Relaxed structures from a DFT study of an O vacancy near the interface of SiO2 on 4H-SiC(11-20)

They can include metastable forms and reference structures, such as a clean host or a free molecule. Learned potentials proposed many of the starting structures, and made any amorphous part.

A periodic cell (C160H8O113Si212, charge -1, net moment 1 μB), relaxed in HSE06:
493
Lattice="10.6618 10.0772 0 -10.6618 10.0772 0 0.455 0.5969 26.1351" pbc="T T T"
C -2.565 12.199 0.548
C 8.097 12.198 0.546
C -4.255 9.53 0.63
C 6.412 9.524 0.622
Si -7.871 10.238 0.643
Si 2.797 10.236 0.639
C -7.862 12.162 0.627
C 2.824 12.159 0.601
Si 4.568 5.191 0.74
C -6.117 7.082 0.665
C 4.545 7.08 0.666
C -0.62 7.232 0.731
Si -4.324 7.628 0.668
Si 6.339 7.624 0.677
Si -2.551 10.295 0.735
Si 8.113 10.292 0.733
Si 4.568 15.271 0.737
Si 1.004 2.642 0.797
C 0.925 4.538 0.804
C -4.331 4.6 0.841
Si -0.745 5.362 0.805
C -9.591 9.519 0.766
C 1.075 9.521 0.762
Si 1.023 12.72 0.787
Si -4.338 12.811 0.787
Si 6.324 12.808 0.788
C 0.932 14.616 0.798
C -4.33 14.68 0.841
Si -0.742 15.434 0.807
C -0.615 17.303 0.754
Si 1.166 7.677 0.901
Si 1.171 17.752 0.905
Si 0.12 0.174 2.239
Si -1.65 2.734 2.155
C -3.394 7.114 2.225
C 7.269 7.111 2.232
Si -1.618 7.778 2.235
C -6.992 9.62 2.208
C 3.672 9.618 2.205
C -1.65 9.663 2.243
C 9.01 9.661 2.243
Si -5.217 10.228 2.179
Si 5.446 10.227 2.171
Si 0.123 10.253 2.234
Si -6.974 12.749 2.208
Si 3.695 12.748 2.196
Si -1.646 12.809 2.152
Si -1.618 17.852 2.246
C 0.106 2.057 2.282
C -1.639 4.626 2.284
C 3.68 4.556 2.256
Si -3.415 5.23 2.325
Si 1.907 5.167 2.306
Si -6.944 7.717 2.258
Si 3.715 7.715 2.258
C -5.209 12.117 2.27
C 0.115 12.137 2.272
C 5.458 12.115 2.27
C 3.682 14.632 2.252
C -1.638 14.701 2.284
Si 1.91 15.243 2.302
Si -3.414 15.305 2.326
C 1.979 7.036 2.38
C 1.984 17.113 2.382
C -4.307 9.619 3.735
C 6.355 9.617 3.731
C 2.791 12.138 3.745
C -2.533 12.167 3.729
C 8.128 12.167 3.731
Si 1.008 2.682 3.809
C -4.314 4.574 3.823
C 1.014 4.563 3.83
Si -0.752 5.217 3.817
Si 4.577 5.201 3.794
C -6.048 7.102 3.778
C -0.746 7.118 3.783
C 4.612 7.1 3.779
Si -4.282 7.735 3.771
Si 1.035 7.722 3.831
Si 6.379 7.734 3.774
C -9.636 9.611 3.772
C 1.027 9.611 3.769
Si -7.864 10.246 3.76
Si 2.799 10.246 3.756
Si -2.537 10.274 3.771
Si 8.124 10.274 3.77
C -7.873 12.138 3.756
Si -4.315 12.76 3.793
Si 1.01 12.759 3.8
Si 6.348 12.761 3.792
C 1.016 14.641 3.825
C -4.315 14.65 3.824
Si -0.751 15.292 3.817
Si 4.578 15.279 3.79
C -0.745 17.194 3.79
Si 1.036 17.799 3.832
Si 0.132 0.169 5.317
C 0.126 2.058 5.335
Si -1.646 2.694 5.3
C -1.642 4.581 5.337
C 3.687 4.573 5.324
Si -3.417 5.209 5.342
Si 1.914 5.203 5.348
C -3.405 7.105 5.31
C 7.256 7.104 5.312
Si -6.96 7.725 5.312
Si -1.636 7.735 5.319
Si 3.701 7.723 5.313
C -6.973 9.613 5.297
C -1.648 9.626 5.305
C 3.689 9.612 5.293
C 9.014 9.625 5.304
Si -5.198 10.245 5.294
Si 0.133 10.246 5.313
Si 5.464 10.244 5.29
C -5.201 12.137 5.322
C 0.126 12.135 5.322
C 5.462 12.137 5.319
Si -6.979 12.76 5.303
Si -1.647 12.77 5.298
Si 3.685 12.761 5.295
C -1.643 14.657 5.334
C 3.689 14.651 5.319
Si -3.418 15.285 5.344
Si 1.916 15.281 5.342
C 1.926 17.177 5.35
Si -1.636 17.811 5.322
C 1.924 7.098 5.35
C -6.071 7.1 6.839
C 4.589 7.098 6.841
Si -4.298 7.727 6.845
Si 6.363 7.725 6.846
C -4.308 9.615 6.833
C 1.023 9.613 6.847
C 6.354 9.614 6.83
Si -7.862 10.244 6.842
Si -2.533 10.249 6.847
Si 2.8 10.243 6.838
Si 8.129 10.249 6.845
C -7.867 12.137 6.839
C -2.537 12.142 6.838
C 2.796 12.137 6.828
C 8.128 12.142 6.839
Si 1.019 2.685 6.871
C -4.305 4.575 6.866
C 1.025 4.573 6.875
Si -0.748 5.209 6.866
Si 4.582 5.204 6.86
C -0.743 7.105 6.852
Si 1.033 7.726 6.872
C -9.639 9.615 6.851
Si -4.312 12.762 6.861
Si 1.019 12.762 6.854
Si 6.351 12.762 6.857
C -4.307 14.651 6.868
C 1.026 14.651 6.866
Si -0.748 15.285 6.863
Si 4.583 15.282 6.854
C -0.743 17.182 6.852
Si 1.033 17.804 6.871
C 0.129 2.062 8.408
Si -1.645 2.687 8.388
C -1.636 4.575 8.391
C 3.693 4.57 8.391
Si -3.411 5.206 8.396
Si 1.92 5.203 8.408
C -3.405 7.101 8.375
C 1.925 7.098 8.396
C 7.256 7.1 8.376
Si -6.961 7.722 8.374
Si -1.631 7.728 8.389
Si 3.7 7.72 8.376
C -6.973 9.611 8.376
C -1.644 9.617 8.38
C 3.689 9.609 8.37
C 9.018 9.616 8.378
Si -5.197 10.243 8.38
Si 0.133 10.246 8.389
Si 5.463 10.242 8.376
C -5.201 12.137 8.395
C 0.128 12.139 8.379
C 5.463 12.136 8.388
Si -6.978 12.759 8.38
Si -1.647 12.763 8.387
Si 3.686 12.759 8.369
C 3.695 14.649 8.382
C -1.637 14.652 8.385
Si -3.411 15.281 8.398
Si 1.921 15.283 8.398
C 1.927 17.179 8.393
Si -1.632 17.803 8.388
Si 0.132 20.323 8.393
C -4.296 4.571 9.926
C 1.033 4.571 9.942
Si -0.74 5.206 9.923
Si 4.591 5.198 9.928
C -6.062 7.093 9.89
C -0.733 7.1 9.917
C 4.599 7.091 9.893
Si -4.289 7.725 9.91
Si 1.039 7.726 9.93
Si 6.373 7.721 9.913
C -9.644 9.617 9.928
C -4.31 9.613 9.914
C 1.019 9.615 9.923
C 6.352 9.611 9.91
Si -7.866 10.238 9.918
Si -2.533 10.246 9.924
Si 2.795 10.237 9.912
Si 8.127 10.242 9.917
C -7.87 12.13 9.905
C -2.54 12.139 9.925
C 2.793 12.13 9.885
C 8.124 12.137 9.92
Si -4.312 12.759 9.941
Si 1.018 12.763 9.915
Si 6.349 12.759 9.933
C -4.298 14.648 9.93
C 1.036 14.652 9.923
Si -0.74 15.279 9.916
Si 4.591 15.276 9.92
C -0.732 17.177 9.913
Si 1.038 17.802 9.929
Si 1.018 2.684 9.954
C -3.373 7.099 11.431
C 7.289 7.097 11.433
Si -6.951 7.707 11.42
Si 3.712 7.705 11.424
C 3.686 9.594 11.443
C 9.012 9.615 11.447
Si 5.447 10.243 11.447
C 0.12 12.153 11.436
Si 3.674 12.749 11.419
Si -6.984 12.75 11.437
C 3.703 14.632 11.445
C -1.62 14.651 11.436
C 1.939 17.176 11.449
C 0.114 2.073 11.511
Si -1.656 2.683 11.462
C -1.623 4.572 11.45
C 3.701 4.555 11.459
Si -3.399 5.202 11.458
Si 1.936 5.203 11.476
C 1.937 7.096 11.452
Si -1.604 7.736 11.459
C -6.976 9.598 11.45
C -1.648 9.621 11.455
Si -5.21 10.248 11.454
Si 0.13 10.258 11.472
C -5.208 12.138 11.482
C 5.451 12.135 11.467
Si -1.65 12.762 11.472
Si -3.394 15.275 11.46
Si 1.935 15.28 11.463
Si -1.602 17.804 11.457
Si 0.124 20.327 11.473
C -6.004 7.026 12.882
C 4.661 7.026 12.887
Si -4.271 7.737 12.939
Si 6.396 7.728 12.948
C -7.923 12.104 12.91
C 2.741 12.1 12.882
C -4.279 4.56 13.003
C 1.087 4.612 13.044
Si 4.608 5.149 13.003
Si -0.704 5.228 12.963
C -0.699 7.11 12.996
Si 1.083 7.744 13.005
C -4.346 9.626 12.98
C 1.008 9.611 13.004
C 6.311 9.62 12.976
Si -7.894 10.223 12.985
Si -2.559 10.24 13
Si 2.767 10.223 12.977
Si 8.091 10.209 12.986
C -2.552 12.13 13.024
C 8.086 12.111 12.99
Si -4.305 12.756 13.044
Si 1.016 12.782 12.987
Si 6.329 12.753 13.029
C -4.28 14.639 13.006
C 1.087 14.684 13.015
Si 4.599 15.224 12.993
Si -0.703 15.3 12.957
C -0.697 17.183 12.986
Si 1.077 17.807 13.004
C 1.004 19.688 13.002
Si 1.021 2.715 13.063
Si -1.682 2.722 14.433
Si -6.809 7.665 14.377
Si 3.869 7.674 14.383
C 0.054 12.078 14.374
Si -7.083 12.665 14.432
Si 3.55 12.66 14.419
C -1.62 14.693 14.423
C -1.621 4.602 14.464
Si -3.371 5.295 14.477
C 7.271 7.148 14.49
C -3.39 7.154 14.478
C 2.089 7.195 14.516
Si -1.63 7.711 14.522
C -6.948 9.508 14.476
C 3.721 9.514 14.47
C 8.996 9.529 14.462
C -1.658 9.564 14.476
Si 0.055 10.255 14.527
Si -1.615 12.821 14.511
Si -3.353 15.361 14.475
C 2.074 17.262 14.521
Si -1.617 17.734 14.536
Si 0.037 20.277 14.506
C 0.061 2.025 14.591
C 3.736 4.489 14.592
Si 2.003 5.32 14.59
Si -5.216 10.211 14.564
Si 5.447 10.214 14.564
C -5.299 12.108 14.559
C 5.347 12.11 14.552
C 3.725 14.563 14.567
Si 1.977 15.371 14.584
H -2.15 9.941 15.381
H 8.503 9.908 15.364
H -7.783 12.148 15.624
H 2.845 12.159 15.616
O -5.905 7.247 15.705
O 4.768 7.258 15.717
O -4.231 4.996 15.83
O 0.963 5.051 15.81
O -0.962 6.914 15.84
O -4.468 9.45 15.815
O 0.567 9.431 15.844
O -7.603 9.453 15.784
O 3.071 9.464 15.779
O 6.205 9.458 15.815
O 5.473 12.758 15.846
O -4.211 15.069 15.837
O 0.964 15.077 15.805
O -0.951 16.941 15.843
Si -0.642 5.311 15.895
Si -4.374 7.805 15.934
Si 1.795 8.398 15.941
O -5.193 12.747 15.862
Si 1.783 18.459 15.949
O 0.568 19.525 15.854
O 0.332 2.424 15.98
Si 6.303 7.812 15.953
O 8.455 12.416 15.956
O -2.193 12.567 16.02
Si -5.645 14.34 15.987
Si 4.987 14.345 15.963
Si -0.67 15.273 15.964
Si -0.978 2.811 16.93
O 0.307 12.445 16.935
Si -1.048 13.208 17.086
O -1.055 4.428 17.201
O 1.689 7.587 17.326
O 4.432 4.579 17.447
O -3.747 7.456 17.386
O 6.929 7.493 17.422
O 4.381 14.674 17.41
O 1.668 17.681 17.351
O -0.991 2.091 18.34
O -1.746 13.234 18.552
Si 1.722 7.782 18.922
Si -3.516 8.088 18.863
Si 7.152 8.105 18.914
O -2.069 8.802 18.918
Si 1.722 17.868 18.948
O 8.589 8.862 18.99
Si -6.096 14.325 19.011
Si 4.547 14.353 18.971
O -4.808 9.032 19.122
O -7.373 8.068 19.227
O 3.286 8.057 19.226
O 5.848 9.029 19.176
O 0.61 8.884 19.309
O -6.798 12.927 19.311
O 3.949 12.916 19.295
O 0.607 18.98 19.343
O -4.552 14.232 19.449
O 6.106 14.369 19.371
O -6.895 10.457 19.609
O 3.735 10.457 19.597
O -0.95 10.968 19.713
O 1.415 6.452 19.809
Si -6.246 9.028 19.846
Si -0.842 9.383 19.812
Si -1.346 2.127 19.91
O 3.804 5.362 19.879
Si 4.387 9.037 19.858
Si -1.516 12.443 19.917
O 3.762 15.426 19.861
O 1.414 16.561 19.862
Si -0.839 19.288 19.999
O -3.508 7.022 20.062
O 7.2 7.043 20.126
Si 3.286 11.825 20.245
O 7.771 12.543 20.176
O 1.67 1.906 20.3
Si -7.394 11.801 20.262
O 1.696 12.03 20.306
O 9.675 10.744 20.444
O -2.967 12.419 20.645
O -0.484 3.21 20.738
Si 6.874 13.782 20.665
Si 2.496 5.698 20.76
Si -3.869 13.736 20.831
Si 2.494 15.773 20.79
O -0.513 13.265 20.881
Si 0.997 2.97 21.313
O 1.802 4.367 21.343
O -2.918 4.879 21.334
Si 0.997 13.043 21.343
O -6.061 8.656 21.407
O 4.538 8.685 21.428
O -0.969 8.966 21.37
O 1.78 14.461 21.385
O -2.985 14.947 21.408
O -0.928 18.512 21.405
Si -3.427 6.39 21.539
Si -3.505 16.451 21.595
O -6.973 11.822 21.819
O 3.746 11.858 21.792
O 5.824 13.34 21.788
O -5.018 13.451 21.909
O 3.007 6.607 22.007
O 3.092 16.652 22.021
O 5.645 6.424 22.168
O -4.897 6.453 22.227
Si -6.212 7.385 22.392
Si 4.375 7.396 22.385
O -2.358 7.101 22.512
Si -5.746 12.291 22.732
Si 5.003 12.295 22.678
O -2.56 17.115 22.724
O 1.014 2.345 22.815
Si -1.646 8.526 22.752
O 1.056 12.388 22.836
Si -1.672 18.454 22.827
O -4.788 11.049 23.023
O 5.908 11.019 23.017
O -2.766 9.571 23.225
O 8 9.603 23.154
O -6.273 7.915 23.915
O 4.367 7.9 23.916
O -0.511 8.388 23.914
Si 7.196 10.754 23.95
Si -3.513 10.78 23.969
O -2.593 12.112 23.975
O 8.079 12.114 23.967
O 4.514 12.982 24.045
O -0.535 18.368 23.983
O -0.633 3.787 24.081
O -6.24 12.891 24.128
O -0.619 13.845 24.082
Si 0.847 3.162 24.193
Si 0.864 13.22 24.197
O 2.195 4.067 24.391
O 2.217 14.122 24.388
O -3.072 4.573 24.463
O -3.066 14.642 24.471
Si -2.023 3.315 24.78
Si -2.015 13.387 24.782
Si 3.637 13.748 25.142
Si 3.595 3.675 25.18
Si -6.711 8.357 25.39
Si 3.949 8.353 25.393
Si -0.357 9.003 25.395
O -4.207 10.517 25.434
O 6.483 10.477 25.407
Si -0.364 19.06 25.425
Si -2.898 5.793 25.54
O -3.222 7.408 25.475
O 7.447 7.412 25.489
O -6.804 9.991 25.506
O 3.867 9.989 25.504
Si -2.893 15.871 25.537
O 4.318 5.086 25.56
O 0.97 9.969 25.553
O -1.514 10.125 25.554
O 9.145 10.116 25.55
O 4.325 15.169 25.553
O 0.96 20.037 25.559
O 0.755 2.465 25.656
O -1.291 5.649 25.71
O 2.464 7.748 25.722
O 0.763 12.535 25.663
O -1.285 15.726 25.708
O 2.466 17.826 25.72
H -4.656 12.989 25.752
H 6.011 12.975 25.752
H 1.904 5.532 26.068
H 1.91 15.61 26.061

A periodic cell (C160H8O113Si212, charge -2), relaxed in HSE06:
493
Lattice="10.6618 10.0772 0 -10.6618 10.0772 0 0.455 0.5969 26.1351" pbc="T T T"
C -2.57 12.198 0.549
C 8.099 12.199 0.548
C -4.254 9.527 0.631
C 6.412 9.526 0.623
Si -7.87 10.237 0.639
Si 2.796 10.235 0.633
C -7.854 12.161 0.619
C 2.819 12.158 0.592
Si 4.566 5.193 0.743
C -6.116 7.082 0.666
C 4.542 7.081 0.667
C -0.619 7.231 0.734
Si -4.324 7.627 0.671
Si 6.335 7.627 0.678
Si -2.552 10.295 0.734
Si 8.113 10.293 0.734
Si 4.565 15.271 0.734
Si 1.011 2.641 0.792
C 0.926 4.537 0.803
C -4.333 4.601 0.839
Si -0.745 5.362 0.806
C -9.59 9.519 0.762
C 1.075 9.519 0.758
Si 1.013 12.713 0.761
Si -4.34 12.811 0.789
Si 6.326 12.808 0.786
C 0.927 14.612 0.786
C -4.333 14.681 0.844
Si -0.747 15.435 0.803
C -0.614 17.304 0.753
Si 1.166 7.676 0.899
Si 1.172 17.752 0.901
Si -1.648 12.808 2.148
Si 0.122 0.173 2.236
Si -1.647 2.733 2.155
C -3.393 7.111 2.227
C 7.269 7.112 2.232
Si -1.617 7.777 2.236
C -6.992 9.619 2.207
C 3.672 9.619 2.202
C -1.651 9.662 2.243
C 9.011 9.661 2.243
Si -5.216 10.227 2.178
Si 5.445 10.228 2.17
Si 0.122 10.251 2.229
Si -6.972 12.747 2.205
Si 3.691 12.746 2.189
C 3.68 14.63 2.249
Si -1.617 17.851 2.245
C 0.11 2.057 2.279
C -1.638 4.625 2.285
C 3.679 4.554 2.259
Si -3.415 5.229 2.324
Si 1.907 5.165 2.305
Si -6.945 7.715 2.256
Si 3.714 7.715 2.256
C -5.209 12.116 2.273
C 0.114 12.135 2.257
C 5.456 12.115 2.268
C -1.638 14.7 2.282
Si 1.907 15.24 2.293
Si -3.415 15.305 2.326
C 1.978 7.035 2.38
C 1.983 17.111 2.379
C -4.307 9.617 3.736
C 6.355 9.617 3.73
C 2.791 12.136 3.74
C -2.532 12.165 3.729
C 8.129 12.166 3.73
Si 1.009 2.68 3.808
C -4.314 4.573 3.822
C 1.015 4.561 3.83
Si -0.752 5.215 3.818
Si 4.577 5.2 3.794
C -6.048 7.1 3.777
C -0.746 7.116 3.784
C 4.612 7.099 3.778
Si -4.282 7.733 3.772
Si 1.035 7.721 3.83
Si 6.379 7.732 3.773
C -9.635 9.609 3.771
C 1.026 9.61 3.765
Si -7.863 10.244 3.759
Si 2.799 10.244 3.753
Si -2.536 10.273 3.771
Si 8.125 10.273 3.77
C -7.873 12.136 3.755
Si -4.314 12.758 3.794
Si 1.009 12.756 3.789
Si 6.348 12.759 3.791
C -4.315 14.649 3.825
C 1.016 14.638 3.819
Si -0.752 15.29 3.815
Si 4.576 15.277 3.787
C -0.745 17.192 3.788
Si 1.036 17.796 3.83
Si 0.134 0.166 5.316
C 0.127 2.056 5.334
Si -1.645 2.692 5.3
C -1.642 4.579 5.337
C 3.688 4.571 5.325
Si -3.417 5.207 5.342
Si 1.915 5.201 5.348
C -3.405 7.103 5.311
C 1.925 7.096 5.349
C 7.257 7.102 5.312
Si -6.959 7.722 5.312
Si -1.635 7.733 5.321
Si 3.701 7.721 5.312
C -6.972 9.611 5.297
C -1.647 9.624 5.305
C 3.69 9.61 5.291
C 9.015 9.623 5.304
Si -5.197 10.242 5.295
Si 0.134 10.244 5.31
Si 5.464 10.242 5.289
C -5.2 12.134 5.323
C 0.127 12.133 5.313
C 5.463 12.135 5.317
Si -6.978 12.758 5.304
Si -1.646 12.767 5.298
Si 3.684 12.758 5.292
C 3.689 14.649 5.317
C -1.643 14.655 5.334
Si -3.418 15.282 5.345
Si 1.915 15.278 5.339
C 1.926 17.174 5.348
Si -1.635 17.808 5.322
C -6.07 7.097 6.839
C 4.59 7.095 6.84
Si -4.297 7.724 6.847
Si 6.364 7.722 6.847
C -4.307 9.612 6.835
C 1.024 9.611 6.844
C 6.355 9.611 6.829
Si -7.86 10.24 6.844
Si -2.531 10.247 6.85
Si 2.801 10.24 6.837
Si 8.13 10.246 6.845
C -7.865 12.134 6.839
C -2.536 12.14 6.84
C 2.798 12.134 6.824
C 8.129 12.14 6.839
Si 1.019 12.759 6.848
Si 1.02 2.682 6.871
C -4.304 4.572 6.866
C 1.025 4.57 6.876
Si -0.748 5.207 6.868
Si 4.582 5.201 6.861
C -0.743 7.103 6.853
Si 1.034 7.724 6.872
C -9.638 9.612 6.851
Si -4.311 12.759 6.864
Si 6.352 12.76 6.857
C -4.306 14.648 6.869
C 1.027 14.648 6.863
Si -0.747 15.281 6.863
Si 4.583 15.279 6.854
C -0.742 17.179 6.851
Si 1.034 17.8 6.871
C 0.131 2.058 8.408
Si -1.644 2.684 8.389
C -1.635 4.573 8.392
C 3.694 4.566 8.392
Si -3.41 5.204 8.398
Si 1.921 5.2 8.409
C -3.404 7.098 8.377
C 1.926 7.095 8.396
C 7.258 7.096 8.375
Si -6.959 7.719 8.376
Si -1.63 7.727 8.393
Si 3.701 7.717 8.377
C -6.971 9.607 8.377
C -1.643 9.614 8.383
C 3.691 9.605 8.369
C 9.02 9.612 8.377
Si -5.195 10.24 8.384
Si 0.135 10.244 8.389
Si 5.464 10.239 8.376
C -5.199 12.134 8.397
C 0.13 12.136 8.369
C 5.465 12.133 8.386
Si -6.975 12.755 8.383
Si -1.645 12.758 8.393
Si 3.687 12.755 8.368
C -1.636 14.648 8.385
C 3.697 14.645 8.381
Si -3.41 15.277 8.399
Si 1.922 15.279 8.398
C 1.928 17.176 8.393
Si -1.63 17.799 8.388
Si 0.134 20.319 8.394
C -4.295 4.568 9.927
C 1.034 4.567 9.942
Si -0.739 5.204 9.926
Si 4.593 5.193 9.93
C -6.061 7.089 9.892
C -0.732 7.098 9.92
C 4.6 7.087 9.893
Si -4.287 7.722 9.915
Si 1.04 7.724 9.933
Si 6.374 7.717 9.913
C -9.641 9.613 9.928
C -4.308 9.61 9.917
C 1.02 9.611 9.92
C 6.354 9.607 9.908
Si -7.863 10.234 9.922
Si -2.529 10.244 9.932
Si 2.795 10.233 9.912
Si 8.128 10.238 9.917
C -7.867 12.126 9.907
C -2.538 12.136 9.932
C 2.795 12.125 9.881
C 8.126 12.134 9.92
Si -4.308 12.754 9.948
Si 1.016 12.758 9.911
Si 6.35 12.755 9.934
C -4.296 14.644 9.93
C 1.039 14.648 9.921
Si -0.737 15.273 9.918
Si 4.59 15.271 9.922
C -0.73 17.172 9.911
Si 1.04 17.796 9.931
Si 1.02 2.68 9.956
C -3.372 7.096 11.435
C 7.291 7.092 11.432
Si -6.949 7.701 11.425
Si 3.713 7.701 11.425
C 3.689 9.588 11.441
C 9.014 9.611 11.445
Si 5.448 10.239 11.447
C 0.127 12.152 11.417
Si -6.979 12.745 11.442
Si 3.67 12.74 11.422
C -1.617 14.646 11.437
C 3.703 14.625 11.445
C 0.117 2.068 11.511
Si -1.654 2.68 11.463
C -1.621 4.568 11.452
C 3.704 4.55 11.46
Si -3.399 5.199 11.461
Si 1.939 5.2 11.478
C 1.939 7.09 11.453
Si -1.602 7.738 11.466
C -6.973 9.593 11.452
C -1.646 9.62 11.461
Si -5.206 10.245 11.461
Si 0.134 10.263 11.474
C -5.203 12.135 11.489
C 5.452 12.131 11.464
Si -1.641 12.752 11.491
Si -3.39 15.268 11.462
Si 1.933 15.268 11.47
C 1.941 17.169 11.45
Si -1.601 17.799 11.455
Si 0.127 20.321 11.474
C -6.004 7.02 12.888
C 4.662 7.022 12.889
Si -4.268 7.735 12.947
Si 6.397 7.722 12.948
C -7.92 12.099 12.913
C 2.738 12.091 12.879
C -4.279 4.556 13.005
C 1.089 4.608 13.045
Si 4.613 5.145 13.006
Si -0.703 5.226 12.966
C -0.697 7.106 12.999
Si 1.085 7.746 13.008
C -4.342 9.624 12.985
C 1.015 9.604 12.995
C 6.313 9.614 12.974
Si -7.891 10.217 12.988
Si -2.549 10.248 13.016
Si 2.765 10.218 12.977
Si 8.092 10.205 12.984
C 8.088 12.107 12.988
Si 0.985 12.742 13.019
Si 6.33 12.748 13.027
C -4.276 14.635 13.005
C 1.085 14.67 13.016
Si 4.597 15.216 12.995
Si -0.695 15.291 12.954
C -0.695 17.179 12.982
Si 1.08 17.796 13.007
C 1.007 19.68 13.003
Si 1.025 2.711 13.065
C -2.542 12.136 13.056
Si -4.29 12.75 13.057
Si -1.68 2.718 14.433
Si -6.81 7.652 14.385
Si 3.867 7.67 14.387
C 0.111 12.087 14.424
Si 3.547 12.645 14.413
Si -7.081 12.664 14.436
C -1.605 14.69 14.426
C -1.62 4.596 14.466
Si -3.37 5.293 14.48
C 7.278 7.14 14.489
C -3.385 7.152 14.484
C 2.089 7.191 14.521
Si -1.622 7.717 14.529
C -6.949 9.497 14.479
C 3.722 9.508 14.473
C 8.998 9.525 14.459
C -1.646 9.563 14.483
Si 0.066 10.304 14.509
C 5.352 12.103 14.546
Si -1.523 12.806 14.55
Si -3.342 15.35 14.471
C 2.069 17.242 14.532
Si -1.614 17.731 14.528
Si 0.039 20.272 14.504
C 0.063 2.02 14.591
C 3.74 4.486 14.592
Si 2.006 5.318 14.593
Si -5.216 10.205 14.568
Si 5.447 10.206 14.562
C -5.301 12.104 14.566
C 3.723 14.548 14.568
Si 1.969 15.342 14.59
H -2.132 9.937 15.393
H 8.504 9.901 15.361
H 2.891 12.134 15.63
H -7.788 12.15 15.625
O -5.901 7.239 15.711
O 4.774 7.248 15.714
O -4.233 4.991 15.831
O 0.965 5.04 15.81
O -0.958 6.906 15.842
O -7.606 9.444 15.786
O -4.47 9.444 15.82
O 0.571 9.442 15.827
O 6.21 9.45 15.81
O 3.079 9.452 15.785
O 5.488 12.75 15.838
O 0.965 15.024 15.833
O -4.198 15.054 15.832
O -0.927 16.944 15.834
Si -0.639 5.305 15.898
Si -4.369 7.801 15.944
Si 1.784 8.403 15.946
O -5.197 12.742 15.871
Si -0.662 15.283 15.937
O 0.567 19.52 15.853
O 0.334 2.413 15.981
Si 6.307 7.803 15.952
O 8.457 12.408 15.955
Si -5.641 14.34 15.996
Si 4.989 14.331 15.962
Si 1.78 18.45 15.953
O -2.142 12.621 16.07
Si -0.976 2.801 16.93
O -1.052 4.418 17.202
O 1.668 7.601 17.336
Si -1.395 13.478 17.29
O 4.431 4.609 17.441
O -3.742 7.454 17.395
O 6.936 7.479 17.416
O 4.372 14.653 17.404
O 1.66 17.679 17.357
O -0.375 12.557 18.14
O -0.992 2.078 18.339
O -2.311 13.734 18.595
Si 1.667 7.845 18.932
Si -3.505 8.109 18.867
Si 7.131 8.098 18.911
O -2.081 8.851 18.905
O 8.564 8.868 18.986
Si -6.147 14.38 19.02
Si 4.54 14.383 18.976
Si 1.705 17.892 18.954
O -4.821 9.019 19.116
O 5.818 9.016 19.136
O -7.407 8.146 19.233
O 3.228 8.13 19.241
O 0.574 8.966 19.278
O -6.874 12.984 19.278
O 0.573 18.989 19.332
O 3.908 12.977 19.352
O 6.103 14.378 19.361
O -4.651 14.327 19.536
O -6.834 10.517 19.638
O 3.806 10.515 19.626
Si -1.41 12.591 19.574
O 3.697 5.426 19.824
O 1.341 6.533 19.845
Si -0.876 9.454 19.836
O 3.786 15.511 19.826
Si -1.359 2.12 19.907
Si -6.245 9.061 19.856
Si 4.378 9.057 19.859
O -1.029 11.004 19.902
O 1.415 16.584 19.869
Si -0.87 19.285 20
O -3.476 7.045 20.074
O 7.169 7.072 20.144
O 7.759 12.547 20.16
O 1.669 1.901 20.322
Si 3.273 11.849 20.282
Si -7.386 11.852 20.267
O 1.686 12 20.312
O 9.648 10.74 20.453
O -2.852 12.447 20.517
O -0.498 3.202 20.736
O -0.481 13.442 20.661
Si 6.867 13.788 20.655
Si 2.429 5.745 20.757
Si -3.762 13.723 20.758
Si 2.508 15.789 20.774
Si 0.942 13.089 21.246
Si 0.985 2.979 21.311
O 1.751 4.398 21.334
O -2.924 4.88 21.329
O 1.849 14.446 21.342
O -6.067 8.669 21.412
O 4.551 8.674 21.42
O -0.964 8.863 21.353
O -2.944 14.968 21.392
O -0.95 18.502 21.403
Si -3.425 6.394 21.543
Si -3.521 16.434 21.594
O -6.952 11.926 21.816
O 3.723 11.872 21.835
O 5.817 13.339 21.775
O -4.857 13.401 21.915
O 2.982 6.62 22.013
O 3.089 16.663 22.021
O 5.622 6.396 22.168
O -4.906 6.451 22.21
Si -6.213 7.39 22.386
Si 4.368 7.385 22.376
O -2.382 7.08 22.561
Si -1.644 8.505 22.747
Si -5.683 12.318 22.715
Si 5.001 12.305 22.684
O -2.602 17.127 22.739
O 1.006 2.353 22.814
O 0.957 12.452 22.762
Si -1.693 18.447 22.826
O -4.818 11.011 23.043
O 5.908 11.029 23.02
O -2.752 9.566 23.223
O 8.003 9.615 23.157
O -6.266 7.909 23.915
O 4.364 7.898 23.91
O -0.512 8.375 23.918
Si -3.519 10.765 23.959
Si 7.196 10.761 23.95
O -2.61 12.106 23.985
O 8.084 12.119 23.971
O -0.549 18.364 23.982
O -0.628 3.796 24.089
O -6.191 12.933 24.111
O 4.542 13.001 24.057
O -0.64 13.874 24.104
Si 0.851 3.165 24.192
Si 0.841 13.234 24.154
O 2.205 4.06 24.389
O 2.216 14.11 24.358
O -3.071 4.573 24.465
O -3.085 14.643 24.479
Si -2.019 3.319 24.782
Si -2.034 13.386 24.775
Si 3.628 13.753 25.131
Si 3.614 3.676 25.166
Si 3.948 8.349 25.386
Si -6.708 8.356 25.387
Si -0.358 8.999 25.392
O -4.206 10.501 25.434
O 6.483 10.483 25.409
Si -0.366 19.058 25.42
Si -2.899 5.796 25.538
O -3.223 7.41 25.479
O 7.436 7.417 25.489
O -6.804 9.99 25.505
O 0.974 9.961 25.55
O 3.867 9.986 25.501
Si -2.903 15.875 25.536
O 4.312 5.094 25.566
O -1.509 10.123 25.559
O 9.147 10.116 25.553
O 0.768 12.533 25.625
O 4.31 15.175 25.555
O 0.96 20.033 25.555
O 0.759 2.464 25.654
O -1.293 5.65 25.714
O 2.464 7.744 25.722
O -1.297 15.745 25.71
O 2.468 17.826 25.718
H -4.661 12.983 25.759
H 6.015 12.973 25.751
H 1.903 15.611 26.05
H 1.906 5.531 26.067
